Relaxed structures from a DFT study of an adlayer of Cp on Ru(10-15)

They can include metastable forms and reference structures, such as a clean host or a free molecule. Learned potentials proposed many of the starting structures, and made any amorphous part.

A slab (C5H5Ru80), relaxed in rev-vdW-DF2 with the first 40 atoms held:
90
Lattice="12.5651 0 0 -1.1695 10.7792 0 0 0 25" pbc="T T F"
Ru 6.883 0.747 6
Ru 6.591 3.442 6
Ru 6.299 6.136 6
Ru 6.006 8.831 6
Ru 0.308 0.034 6.134
Ru 0.016 2.728 6.134
Ru -0.276 5.423 6.134
Ru -0.569 8.118 6.134
Ru 4.544 1.856 6.803
Ru 4.252 4.551 6.803
Ru 3.96 7.246 6.803
Ru 3.667 9.941 6.803
Ru 10.535 1.143 6.937
Ru 10.242 3.838 6.937
Ru 9.95 6.533 6.937
Ru 9.657 9.227 6.937
Ru 2.498 0.271 7.607
Ru 2.205 2.966 7.607
Ru 1.913 5.661 7.607
Ru 1.621 8.355 7.607
Ru 8.196 2.252 7.741
Ru 7.903 4.947 7.741
Ru 7.611 7.642 7.741
Ru 7.318 10.337 7.741
Ru 0.159 1.381 8.411
Ru -0.134 4.075 8.411
Ru -0.426 6.77 8.411
Ru -0.718 9.465 8.411
Ru 6.149 0.667 8.544
Ru 5.857 3.362 8.544
Ru 5.564 6.057 8.544
Ru 5.272 8.752 8.544
Ru 10.385 2.49 9.214
Ru 10.092 5.185 9.214
Ru 9.8 7.88 9.214
Ru 9.508 10.574 9.214
Ru 3.81 1.777 9.348
Ru 3.518 4.471 9.348
Ru 3.225 7.166 9.348
Ru 2.933 9.861 9.348
Ru 8.35 0.906 10.006
Ru 8.055 3.601 10.008
Ru 7.76 6.295 10.021
Ru 7.47 8.99 10.008
Ru 1.772 0.192 10.115
Ru 1.474 2.884 10.112
Ru 1.176 5.58 10.111
Ru 0.889 8.278 10.112
Ru 6.004 2.014 10.792
Ru 5.704 4.706 10.784
Ru 5.412 7.407 10.786
Ru 5.127 10.102 10.791
Ru 11.972 1.299 10.932
Ru 11.677 3.993 10.934
Ru 11.384 6.689 10.933
Ru 11.094 9.385 10.932
Ru 3.626 3.124 11.641
Ru 3.308 5.813 11.608
Ru 3.042 8.506 11.64
Ru 3.933 0.427 11.66
Ru 9.626 2.409 11.745
Ru 9.347 5.102 11.727
Ru 9.054 7.801 11.729
Ru 8.751 10.491 11.744
Ru 1.58 1.534 12.326
Ru 1.282 4.225 12.323
Ru 0.988 6.924 12.322
Ru 0.702 9.62 12.325
Ru 7.561 0.822 12.469
Ru 7.276 3.491 12.454
Ru 6.686 8.934 12.453
Ru 7.004 6.214 12.551
Ru 11.884 2.653 13.08
Ru 11.597 5.349 13.082
Ru 11.305 8.044 13.079
Ru 11.007 10.736 13.079
Ru 5.324 1.921 13.219
Ru 4.967 4.621 13.239
Ru 4.679 7.339 13.244
Ru 4.44 10.048 13.217
C 7.124 6.928 14.743
H 8.193 4.976 14.849
C 7.245 5.506 14.75
H 7.968 7.611 14.842
C 5.945 4.921 15.121
C 5.742 7.284 15.112
C 5.02 6.034 15.28
H 5.872 4 15.703
H 5.51 8.189 15.678
H 4.061 5.952 15.791

A slab (C5H5Ru80), relaxed in rev-vdW-DF2 with the first 40 atoms held:
90
Lattice="12.5651 0 0 -1.1695 10.7792 0 0 0 25" pbc="T T F"
Ru 6.883 0.747 6
Ru 6.591 3.442 6
Ru 6.299 6.136 6
Ru 6.006 8.831 6
Ru 0.308 0.034 6.134
Ru 0.016 2.728 6.134
Ru -0.276 5.423 6.134
Ru -0.569 8.118 6.134
Ru 4.544 1.856 6.803
Ru 4.252 4.551 6.803
Ru 3.96 7.246 6.803
Ru 3.667 9.941 6.803
Ru 10.535 1.143 6.937
Ru 10.242 3.838 6.937
Ru 9.95 6.533 6.937
Ru 9.657 9.227 6.937
Ru 2.498 0.271 7.607
Ru 2.205 2.966 7.607
Ru 1.913 5.661 7.607
Ru 1.621 8.355 7.607
Ru 8.196 2.252 7.741
Ru 7.903 4.947 7.741
Ru 7.611 7.642 7.741
Ru 7.318 10.337 7.741
Ru 0.159 1.381 8.411
Ru -0.134 4.075 8.411
Ru -0.426 6.77 8.411
Ru -0.718 9.465 8.411
Ru 6.149 0.667 8.544
Ru 5.857 3.362 8.544
Ru 5.564 6.057 8.544
Ru 5.272 8.752 8.544
Ru 10.385 2.49 9.214
Ru 10.092 5.185 9.214
Ru 9.8 7.88 9.214
Ru 9.508 10.574 9.214
Ru 3.81 1.777 9.348
Ru 3.518 4.471 9.348
Ru 3.225 7.166 9.348
Ru 2.933 9.861 9.348
Ru 8.349 0.905 10.008
Ru 8.056 3.602 10.008
Ru 7.762 6.293 10.011
Ru 7.471 8.992 10.013
Ru 1.769 0.188 10.119
Ru 1.476 2.886 10.112
Ru 1.184 5.585 10.121
Ru 0.88 8.275 10.114
Ru 6.004 2.017 10.792
Ru 5.711 4.709 10.794
Ru 5.415 7.406 10.794
Ru 5.124 10.098 10.793
Ru 11.965 1.3 10.934
Ru 11.675 3.992 10.932
Ru 11.38 6.696 10.962
Ru 11.09 9.376 10.958
Ru 3.927 0.432 11.641
Ru 3.637 3.121 11.642
Ru 3.344 5.811 11.641
Ru 9.621 2.408 11.743
Ru 9.329 5.094 11.728
Ru 9.04 7.795 11.708
Ru 3.043 8.509 11.655
Ru 8.743 10.499 11.728
Ru 1.571 1.519 12.321
Ru 1.277 4.241 12.321
Ru 1.021 6.902 12.318
Ru 0.725 9.648 12.314
Ru 7.546 0.819 12.47
Ru 7.257 3.516 12.472
Ru 6.955 6.206 12.47
Ru 6.665 8.908 12.472
Ru 12.182 0.017 13.092
Ru 11.897 2.655 13.069
Ru 11.608 5.288 13.099
Ru 5.318 1.94 13.229
Ru 5.027 4.634 13.23
Ru 4.736 7.33 13.229
Ru 11.323 8.045 13.243
Ru 4.44 10.028 13.229
H 8.805 7.487 14.769
C 9.856 7.726 14.915
C 10.924 6.771 15.077
C 10.402 9.043 15.098
H 10.784 5.688 15.233
H 9.811 9.961 15.182
C -0.43 7.514 15.307
C -0.754 8.905 15.331
H 0.552 7.088 15.492
H -0.056 9.713 15.541

A slab (C5H5Ru80), relaxed in rev-vdW-DF2 with the first 40 atoms held:
90
Lattice="12.5651 0 0 -1.1695 10.7792 0 0 0 25" pbc="T T F"
Ru 6.883 0.747 6
Ru 6.591 3.442 6
Ru 6.299 6.136 6
Ru 6.006 8.831 6
Ru 0.308 0.034 6.134
Ru 0.016 2.728 6.134
Ru -0.276 5.423 6.134
Ru -0.569 8.118 6.134
Ru 4.544 1.856 6.803
Ru 4.252 4.551 6.803
Ru 3.96 7.246 6.803
Ru 3.667 9.941 6.803
Ru 10.535 1.143 6.937
Ru 10.242 3.838 6.937
Ru 9.95 6.533 6.937
Ru 9.657 9.227 6.937
Ru 2.498 0.271 7.607
Ru 2.205 2.966 7.607
Ru 1.913 5.661 7.607
Ru 1.621 8.355 7.607
Ru 8.196 2.252 7.741
Ru 7.903 4.947 7.741
Ru 7.611 7.642 7.741
Ru 7.318 10.337 7.741
Ru 0.159 1.381 8.411
Ru -0.134 4.075 8.411
Ru -0.426 6.77 8.411
Ru -0.718 9.465 8.411
Ru 6.149 0.667 8.544
Ru 5.857 3.362 8.544
Ru 5.564 6.057 8.544
Ru 5.272 8.752 8.544
Ru 10.385 2.49 9.214
Ru 10.092 5.185 9.214
Ru 9.8 7.88 9.214
Ru 9.508 10.574 9.214
Ru 3.81 1.777 9.348
Ru 3.518 4.471 9.348
Ru 3.225 7.166 9.348
Ru 2.933 9.861 9.348
Ru 8.346 0.909 10.004
Ru 8.057 3.602 10.009
Ru 7.764 6.291 10.008
Ru 7.468 8.99 10.003
Ru 1.768 0.192 10.121
Ru 1.477 2.879 10.122
Ru 1.186 5.583 10.118
Ru 0.89 8.271 10.116
Ru 6.004 2.016 10.793
Ru 5.712 4.711 10.795
Ru 5.42 7.405 10.793
Ru 5.125 10.099 10.794
Ru 11.965 1.299 10.941
Ru 11.673 3.994 10.936
Ru 11.105 9.39 10.931
Ru 11.384 6.696 10.952
Ru 3.929 0.429 11.647
Ru 3.634 3.12 11.644
Ru 3.348 5.812 11.643
Ru 3.055 8.506 11.644
Ru 9.63 2.402 11.741
Ru 9.336 5.106 11.741
Ru 9.039 7.793 11.715
Ru 8.739 10.499 11.714
Ru 1.572 1.539 12.329
Ru 1.286 4.229 12.318
Ru 1.009 6.9 12.322
Ru 0.743 9.617 12.306
Ru 7.55 0.821 12.468
Ru 7.256 3.515 12.473
Ru 6.966 6.21 12.47
Ru 6.669 8.905 12.469
Ru 11.88 2.679 13.085
Ru 11.608 5.323 13.081
Ru 11.019 10.697 13.13
Ru 5.319 1.942 13.229
Ru 5.029 4.634 13.231
Ru 4.741 7.329 13.229
Ru 11.319 8.044 13.153
Ru 4.447 10.027 13.229
H 8.897 8.377 15.021
C 9.924 8.738 15.04
C 10.301 10.144 15.107
C -0.351 8.795 15.194
C -0.824 10.187 15.178
C 11.077 7.927 15.294
H 10.779 0.15 15.417
H 0.675 8.505 15.413
H 0.945 0.236 15.557
H 11.074 6.892 15.636

A slab (C5H5Ru80), relaxed in rev-vdW-DF2 with the first 40 atoms held:
90
Lattice="12.5651 0 0 -1.1695 10.7792 0 0 0 25" pbc="T T F"
Ru 6.883 0.747 6
Ru 6.591 3.442 6
Ru 6.299 6.136 6
Ru 6.006 8.831 6
Ru 0.308 0.034 6.134
Ru 0.016 2.728 6.134
Ru -0.276 5.423 6.134
Ru -0.569 8.118 6.134
Ru 4.544 1.856 6.803
Ru 4.252 4.551 6.803
Ru 3.96 7.246 6.803
Ru 3.667 9.941 6.803
Ru 10.535 1.143 6.937
Ru 10.242 3.838 6.937
Ru 9.95 6.533 6.937
Ru 9.657 9.227 6.937
Ru 2.498 0.271 7.607
Ru 2.205 2.966 7.607
Ru 1.913 5.661 7.607
Ru 1.621 8.355 7.607
Ru 8.196 2.252 7.741
Ru 7.903 4.947 7.741
Ru 7.611 7.642 7.741
Ru 7.318 10.337 7.741
Ru 0.159 1.381 8.411
Ru -0.134 4.075 8.411
Ru -0.426 6.77 8.411
Ru -0.718 9.465 8.411
Ru 6.149 0.667 8.544
Ru 5.857 3.362 8.544
Ru 5.564 6.057 8.544
Ru 5.272 8.752 8.544
Ru 10.385 2.49 9.214
Ru 10.092 5.185 9.214
Ru 9.8 7.88 9.214
Ru 9.508 10.574 9.214
Ru 3.81 1.777 9.348
Ru 3.518 4.471 9.348
Ru 3.225 7.166 9.348
Ru 2.933 9.861 9.348
Ru 8.346 0.902 10.004
Ru 8.052 3.6 10.003
Ru 7.763 6.3 10.008
Ru 7.472 8.991 10.009
Ru 1.769 0.198 10.122
Ru 1.475 2.885 10.121
Ru 1.181 5.584 10.116
Ru 0.894 8.273 10.118
Ru 6.005 2.015 10.794
Ru 5.709 4.71 10.794
Ru 5.42 7.405 10.793
Ru 5.127 10.101 10.795
Ru 11.965 1.298 10.941
Ru 11.691 3.991 10.931
Ru 11.089 9.381 10.935
Ru 11.385 6.681 10.952
Ru 3.928 0.427 11.645
Ru 3.637 3.119 11.645
Ru 3.345 5.821 11.647
Ru 3.054 8.514 11.642
Ru 9.618 2.398 11.713
Ru 9.33 5.106 11.715
Ru 9.045 7.795 11.74
Ru 8.751 10.498 11.742
Ru 1.573 1.527 12.329
Ru 1.328 4.239 12.306
Ru 1.002 6.948 12.322
Ru 0.702 9.617 12.318
Ru 7.551 0.821 12.47
Ru 7.253 3.515 12.469
Ru 6.965 6.211 12.469
Ru 6.67 8.905 12.472
Ru 11.89 2.694 13.129
Ru 11.31 8.07 13.082
Ru 11.009 10.71 13.084
Ru 5.324 1.941 13.229
Ru 5.034 4.638 13.229
Ru 11.613 5.35 13.153
Ru 4.736 7.333 13.229
Ru 4.443 10.026 13.231
C 10.386 4.337 15.041
H 9.304 4.449 15.011
C 11.079 3.058 15.111
C -0.075 3.352 15.18
C 0.062 4.816 15.198
C 11.317 5.394 15.291
H 10.59 2.133 15.419
H 0.991 5.335 15.426
H 0.701 2.685 15.555
H 11.07 6.4 15.63

A slab (C5H5Ru80), relaxed in rev-vdW-DF2 with the first 40 atoms held:
90
Lattice="12.5651 0 0 -1.1695 10.7792 0 0 0 25" pbc="T T F"
Ru 6.883 0.747 6
Ru 6.591 3.442 6
Ru 6.299 6.136 6
Ru 6.006 8.831 6
Ru 0.308 0.034 6.134
Ru 0.016 2.728 6.134
Ru -0.276 5.423 6.134
Ru -0.569 8.118 6.134
Ru 4.544 1.856 6.803
Ru 4.252 4.551 6.803
Ru 3.96 7.246 6.803
Ru 3.667 9.941 6.803
Ru 10.535 1.143 6.937
Ru 10.242 3.838 6.937
Ru 9.95 6.533 6.937
Ru 9.657 9.227 6.937
Ru 2.498 0.271 7.607
Ru 2.205 2.966 7.607
Ru 1.913 5.661 7.607
Ru 1.621 8.355 7.607
Ru 8.196 2.252 7.741
Ru 7.903 4.947 7.741
Ru 7.611 7.642 7.741
Ru 7.318 10.337 7.741
Ru 0.159 1.381 8.411
Ru -0.134 4.075 8.411
Ru -0.426 6.77 8.411
Ru -0.718 9.465 8.411
Ru 6.149 0.667 8.544
Ru 5.857 3.362 8.544
Ru 5.564 6.057 8.544
Ru 5.272 8.752 8.544
Ru 10.385 2.49 9.214
Ru 10.092 5.185 9.214
Ru 9.8 7.88 9.214
Ru 9.508 10.574 9.214
Ru 3.81 1.777 9.348
Ru 3.518 4.471 9.348
Ru 3.225 7.166 9.348
Ru 2.933 9.861 9.348
Ru 8.347 0.902 10.006
Ru 8.053 3.6 10.002
Ru 7.762 6.3 10.007
Ru 7.472 8.991 10.009
Ru 1.77 0.196 10.121
Ru 1.475 2.884 10.117
Ru 1.182 5.582 10.117
Ru 0.894 8.271 10.121
Ru 6.004 2.016 10.793
Ru 5.709 4.71 10.795
Ru 5.42 7.405 10.793
Ru 5.126 10.101 10.795
Ru 11.967 1.302 10.946
Ru 11.688 3.996 10.937
Ru 11.383 6.685 10.944
Ru 11.089 9.383 10.934
Ru 3.931 0.424 11.644
Ru 3.639 3.117 11.644
Ru 3.345 5.82 11.647
Ru 3.053 8.513 11.643
Ru 9.623 2.399 11.712
Ru 9.328 5.11 11.711
Ru 9.045 7.793 11.741
Ru 8.751 10.498 11.741
Ru 1.576 1.523 12.326
Ru 1.33 4.233 12.305
Ru 0.987 6.931 12.326
Ru 0.701 9.617 12.318
Ru 7.551 0.82 12.47
Ru 7.254 3.516 12.469
Ru 6.965 6.211 12.47
Ru 6.672 8.905 12.472
Ru 11.91 2.669 13.148
Ru 11.62 5.336 13.144
Ru 11.301 8.07 13.083
Ru 11.014 10.711 13.084
Ru 5.326 1.94 13.229
Ru 5.033 4.638 13.229
Ru 4.736 7.333 13.229
Ru 4.445 10.024 13.231
H 9.317 3.677 15.031
C 10.395 3.814 15.088
C 11.355 2.755 15.235
C 0.093 3.365 15.197
C -0.092 4.824 15.193
C 11.056 5.085 15.216
H 1.023 2.882 15.492
H 0.684 5.523 15.499
H 10.561 6.002 15.535
H 11.112 1.743 15.559

A slab (C10H10Ru80), relaxed in rev-vdW-DF2 with the first 40 atoms held:
100
Lattice="12.5651 0 0 -1.1695 10.7792 0 0 0 25" pbc="T T F"
Ru 6.883 0.747 6
Ru 6.591 3.442 6
Ru 6.299 6.136 6
Ru 6.006 8.831 6
Ru 0.308 0.034 6.134
Ru 0.016 2.728 6.134
Ru -0.276 5.423 6.134
Ru -0.569 8.118 6.134
Ru 4.544 1.856 6.803
Ru 4.252 4.551 6.803
Ru 3.96 7.246 6.803
Ru 3.667 9.941 6.803
Ru 10.535 1.143 6.937
Ru 10.242 3.838 6.937
Ru 9.95 6.533 6.937
Ru 9.657 9.227 6.937
Ru 2.498 0.271 7.607
Ru 2.205 2.966 7.607
Ru 1.913 5.661 7.607
Ru 1.621 8.355 7.607
Ru 8.196 2.252 7.741
Ru 7.903 4.947 7.741
Ru 7.611 7.642 7.741
Ru 7.318 10.337 7.741
Ru 0.159 1.381 8.411
Ru -0.134 4.075 8.411
Ru -0.426 6.77 8.411
Ru -0.718 9.465 8.411
Ru 6.149 0.667 8.544
Ru 5.857 3.362 8.544
Ru 5.564 6.057 8.544
Ru 5.272 8.752 8.544
Ru 10.385 2.49 9.214
Ru 10.092 5.185 9.214
Ru 9.8 7.88 9.214
Ru 9.508 10.574 9.214
Ru 3.81 1.777 9.348
Ru 3.518 4.471 9.348
Ru 3.225 7.166 9.348
Ru 2.933 9.861 9.348
Ru 8.351 0.903 10.006
Ru 8.051 3.6 10.003
Ru 7.756 6.298 10.017
Ru 7.471 8.991 10.01
Ru 1.776 0.195 10.121
Ru 1.473 2.882 10.115
Ru 1.175 5.58 10.12
Ru 0.89 8.271 10.121
Ru 6.008 2.016 10.79
Ru 5.706 4.707 10.783
Ru 5.415 7.409 10.784
Ru 5.13 10.102 10.791
Ru 11.973 1.306 10.947
Ru 11.69 3.999 10.932
Ru 11.383 6.688 10.939
Ru 11.092 9.384 10.931
Ru 3.632 3.119 11.638
Ru 3.313 5.816 11.605
Ru 3.043 8.508 11.636
Ru 3.941 0.425 11.655
Ru 9.622 2.403 11.717
Ru 9.336 5.109 11.698
Ru 9.056 7.794 11.727
Ru 8.751 10.495 11.744
Ru 1.592 1.513 12.324
Ru 1.325 4.225 12.31
Ru 0.984 6.929 12.328
Ru 0.699 9.62 12.322
Ru 7.562 0.823 12.471
Ru 7.272 3.49 12.453
Ru 6.684 8.936 12.457
Ru 7.007 6.22 12.555
Ru 11.614 5.314 13.138
Ru 11.297 8.07 13.082
Ru 11.017 10.708 13.078
Ru 5.329 1.921 13.218
Ru 11.906 2.651 13.152
Ru 4.968 4.621 13.239
Ru 4.673 7.342 13.242
Ru 4.439 10.048 13.219
C 7.243 5.531 14.743
C 7.11 6.953 14.741
H 8.194 5.012 14.845
H 7.946 7.646 14.839
H 9.496 3.11 15.078
C 10.536 3.433 15.086
C 5.949 4.932 15.118
C 5.725 7.295 15.113
C 0.266 3.366 15.166
C -0.136 4.782 15.157
C 10.985 4.817 15.15
C 11.65 2.56 15.293
C 5.016 6.037 15.28
H 1.278 3.025 15.377
H 0.515 5.581 15.511
H 10.363 5.636 15.515
H 11.596 1.524 15.627
H 5.889 4.011 15.702
H 5.485 8.197 15.681
H 4.062 5.948 15.799

A slab (C10H10Ru80), relaxed in rev-vdW-DF2 with the first 40 atoms held:
100
Lattice="12.5651 0 0 -1.1695 10.7792 0 0 0 25" pbc="T T F"
Ru 6.883 0.747 6
Ru 6.591 3.442 6
Ru 6.299 6.136 6
Ru 6.006 8.831 6
Ru 0.308 0.034 6.134
Ru 0.016 2.728 6.134
Ru -0.276 5.423 6.134
Ru -0.569 8.118 6.134
Ru 4.544 1.856 6.803
Ru 4.252 4.551 6.803
Ru 3.96 7.246 6.803
Ru 3.667 9.941 6.803
Ru 10.535 1.143 6.937
Ru 10.242 3.838 6.937
Ru 9.95 6.533 6.937
Ru 9.657 9.227 6.937
Ru 2.498 0.271 7.607
Ru 2.205 2.966 7.607
Ru 1.913 5.661 7.607
Ru 1.621 8.355 7.607
Ru 8.196 2.252 7.741
Ru 7.903 4.947 7.741
Ru 7.611 7.642 7.741
Ru 7.318 10.337 7.741
Ru 0.159 1.381 8.411
Ru -0.134 4.075 8.411
Ru -0.426 6.77 8.411
Ru -0.718 9.465 8.411
Ru 6.149 0.667 8.544
Ru 5.857 3.362 8.544
Ru 5.564 6.057 8.544
Ru 5.272 8.752 8.544
Ru 10.385 2.49 9.214
Ru 10.092 5.185 9.214
Ru 9.8 7.88 9.214
Ru 9.508 10.574 9.214
Ru 3.81 1.777 9.348
Ru 3.518 4.471 9.348
Ru 3.225 7.166 9.348
Ru 2.933 9.861 9.348
Ru 8.348 0.91 10.009
Ru 8.053 3.601 10.022
Ru 7.761 6.292 10.005
Ru 7.47 8.989 10
Ru 1.764 0.193 10.116
Ru 1.472 2.882 10.118
Ru 1.182 5.589 10.121
Ru 0.895 8.275 10.124
Ru 6 2.011 10.784
Ru 5.706 4.714 10.785
Ru 5.423 7.407 10.789
Ru 5.128 10.099 10.791
Ru 11.973 1.29 10.949
Ru 11.674 3.992 10.935
Ru 11.384 6.688 10.938
Ru 11.11 9.381 10.931
Ru 3.925 0.435 11.638
Ru 3.608 3.122 11.604
Ru 3.338 5.813 11.637
Ru 9.642 2.404 11.725
Ru 9.348 5.113 11.727
Ru 9.034 7.785 11.714
Ru 3.06 8.51 11.657
Ru 8.745 10.496 11.716
Ru 1.584 1.553 12.324
Ru 1.281 4.228 12.319
Ru 0.988 6.918 12.333
Ru 0.745 9.629 12.311
Ru 7.569 0.797 12.454
Ru 6.979 6.239 12.454
Ru 6.682 8.906 12.469
Ru 7.297 3.518 12.555
Ru 11.896 2.683 13.083
Ru 11.597 5.318 13.084
Ru 11.306 8.077 13.129
Ru 5.264 1.925 13.244
Ru 4.971 4.645 13.244
Ru 4.736 7.352 13.216
Ru 4.451 10.007 13.217
Ru 11.026 10.74 13.156
C 7.561 2.83 14.745
C 7.406 4.249 14.746
H 8.522 2.324 14.841
H 8.235 4.951 14.84
H 8.73 9.803 15.021
C 6.273 2.215 15.116
C 6.017 4.573 15.117
C 10.515 8.428 15.119
C 9.813 9.701 15.052
C -0.64 8.731 15.174
C -0.513 10.196 15.191
C 5.325 3.305 15.283
C 10.739 10.766 15.295
H 10.037 7.501 15.438
H 0.415 10.721 15.414
H 0.143 8.069 15.544
H 11.658 0.992 15.635
H 6.222 1.286 15.688
H 5.767 5.469 15.691
H 4.37 3.202 15.798

A slab (C10H10Ru80), relaxed in rev-vdW-DF2 with the first 40 atoms held:
100
Lattice="12.5651 0 0 -1.1695 10.7792 0 0 0 25" pbc="T T F"
Ru 6.883 0.747 6
Ru 6.591 3.442 6
Ru 6.299 6.136 6
Ru 6.006 8.831 6
Ru 0.308 0.034 6.134
Ru 0.016 2.728 6.134
Ru -0.276 5.423 6.134
Ru -0.569 8.118 6.134
Ru 4.544 1.856 6.803
Ru 4.252 4.551 6.803
Ru 3.96 7.246 6.803
Ru 3.667 9.941 6.803
Ru 10.535 1.143 6.937
Ru 10.242 3.838 6.937
Ru 9.95 6.533 6.937
Ru 9.657 9.227 6.937
Ru 2.498 0.271 7.607
Ru 2.205 2.966 7.607
Ru 1.913 5.661 7.607
Ru 1.621 8.355 7.607
Ru 8.196 2.252 7.741
Ru 7.903 4.947 7.741
Ru 7.611 7.642 7.741
Ru 7.318 10.337 7.741
Ru 0.159 1.381 8.411
Ru -0.134 4.075 8.411
Ru -0.426 6.77 8.411
Ru -0.718 9.465 8.411
Ru 6.149 0.667 8.544
Ru 5.857 3.362 8.544
Ru 5.564 6.057 8.544
Ru 5.272 8.752 8.544
Ru 10.385 2.49 9.214
Ru 10.092 5.185 9.214
Ru 9.8 7.88 9.214
Ru 9.508 10.574 9.214
Ru 3.81 1.777 9.348
Ru 3.518 4.471 9.348
Ru 3.225 7.166 9.348
Ru 2.933 9.861 9.348
Ru 8.341 0.901 10.016
Ru 8.051 3.599 10.003
Ru 7.766 6.299 10.006
Ru 7.471 8.991 10.009
Ru 1.762 0.197 10.121
Ru 1.474 2.887 10.121
Ru 1.186 5.585 10.118
Ru 0.892 8.271 10.117
Ru 5.999 2.018 10.784
Ru 5.712 4.712 10.791
Ru 5.424 7.404 10.789
Ru 5.123 10.096 10.786
Ru 11.967 1.299 10.939
Ru 11.693 3.992 10.932
Ru 11.389 6.682 10.947
Ru 11.091 9.381 10.933
Ru 3.897 0.423 11.606
Ru 3.631 3.115 11.635
Ru 3.048 8.517 11.635
Ru 9.63 2.401 11.699
Ru 9.329 5.103 11.717
Ru 3.354 5.821 11.657
Ru 9.043 7.795 11.744
Ru 8.763 10.499 11.726
Ru 1.568 1.527 12.33
Ru 1.328 4.24 12.311
Ru 1.002 6.949 12.325
Ru 0.697 9.612 12.32
Ru 7.266 3.545 12.453
Ru 6.978 6.212 12.47
Ru 6.69 8.877 12.456
Ru 7.593 0.822 12.556
Ru 11.9 2.692 13.136
Ru 11.302 8.073 13.079
Ru 11.009 10.709 13.084
Ru 5.258 1.945 13.241
Ru 5.031 4.657 13.217
Ru 11.616 5.355 13.152
Ru 4.738 7.31 13.217
Ru 4.386 10.004 13.243
C 7.847 0.128 14.743
C 7.682 1.547 14.743
H 8.503 2.254 14.842
H 7.64 10.404 14.842
C 6.292 1.863 15.117
C 11.164 3.06 15.141
C 10.444 4.326 15.079
H 9.36 4.432 15.072
C 5.395 10.285 15.116
C 0.006 3.385 15.156
C 0.113 4.853 15.165
C 5.609 0.59 15.282
C 11.359 5.404 15.294
H 1.037 5.391 15.373
H 10.72 2.132 15.505
H 0.804 2.737 15.516
H 11.098 6.408 15.629
H 6.038 2.755 15.695
H 5.348 9.355 15.687
H 4.654 0.479 15.796

A slab (C10H10Ru80), relaxed in rev-vdW-DF2 with the first 40 atoms held:
100
Lattice="12.5651 0 0 -1.1695 10.7792 0 0 0 25" pbc="T T F"
Ru 6.883 0.747 6
Ru 6.591 3.442 6
Ru 6.299 6.136 6
Ru 6.006 8.831 6
Ru 0.308 0.034 6.134
Ru 0.016 2.728 6.134
Ru -0.276 5.423 6.134
Ru -0.569 8.118 6.134
Ru 4.544 1.856 6.803
Ru 4.252 4.551 6.803
Ru 3.96 7.246 6.803
Ru 3.667 9.941 6.803
Ru 10.535 1.143 6.937
Ru 10.242 3.838 6.937
Ru 9.95 6.533 6.937
Ru 9.657 9.227 6.937
Ru 2.498 0.271 7.607
Ru 2.205 2.966 7.607
Ru 1.913 5.661 7.607
Ru 1.621 8.355 7.607
Ru 8.196 2.252 7.741
Ru 7.903 4.947 7.741
Ru 7.611 7.642 7.741
Ru 7.318 10.337 7.741
Ru 0.159 1.381 8.411
Ru -0.134 4.075 8.411
Ru -0.426 6.77 8.411
Ru -0.718 9.465 8.411
Ru 6.149 0.667 8.544
Ru 5.857 3.362 8.544
Ru 5.564 6.057 8.544
Ru 5.272 8.752 8.544
Ru 10.385 2.49 9.214
Ru 10.092 5.185 9.214
Ru 9.8 7.88 9.214
Ru 9.508 10.574 9.214
Ru 3.81 1.777 9.348
Ru 3.518 4.471 9.348
Ru 3.225 7.166 9.348
Ru 2.933 9.861 9.348
Ru 8.348 0.91 10.009
Ru 8.053 3.601 10.022
Ru 7.762 6.292 10.006
Ru 7.47 8.99 10
Ru 1.765 0.192 10.116
Ru 1.472 2.881 10.118
Ru 1.183 5.589 10.121
Ru 0.895 8.275 10.123
Ru 6 2.011 10.784
Ru 5.707 4.714 10.785
Ru 5.423 7.408 10.789
Ru 5.128 10.099 10.79
Ru 11.973 1.291 10.946
Ru 11.674 3.992 10.934
Ru 11.385 6.69 10.939
Ru 11.109 9.381 10.934
Ru 3.924 0.434 11.639
Ru 3.608 3.122 11.605
Ru 3.339 5.812 11.637
Ru 9.642 2.403 11.725
Ru 9.348 5.113 11.727
Ru 9.035 7.785 11.714
Ru 3.061 8.51 11.656
Ru 8.745 10.497 11.714
Ru 1.578 1.549 12.324
Ru 1.281 4.228 12.318
Ru 0.987 6.918 12.333
Ru 0.746 9.628 12.311
Ru 7.569 0.797 12.454
Ru 6.98 6.24 12.454
Ru 6.682 8.907 12.469
Ru 7.297 3.519 12.554
Ru 11.894 2.683 13.084
Ru 11.598 5.318 13.083
Ru 11.314 8.072 13.136
Ru 5.265 1.925 13.244
Ru 4.971 4.644 13.244
Ru 4.738 7.352 13.216
Ru 4.453 10.007 13.217
Ru 11.029 10.739 13.155
C 7.559 2.828 14.745
C 7.41 4.247 14.744
H 8.518 2.318 14.841
H 8.242 4.947 14.838
H 8.719 9.615 15.031
C 6.27 2.218 15.117
C 6.022 4.577 15.115
C 9.807 9.575 15.075
C 10.58 8.351 15.156
C -0.594 8.737 15.179
C -0.549 10.207 15.19
C 5.326 3.311 15.282
C 10.669 10.7 15.283
H 1.514 0.002 15.431
H 10.164 7.397 15.48
H 0.232 8.118 15.528
H 11.525 0.91 15.616
H 6.215 1.29 15.691
H 5.774 5.475 15.685
H 4.371 3.212 15.799
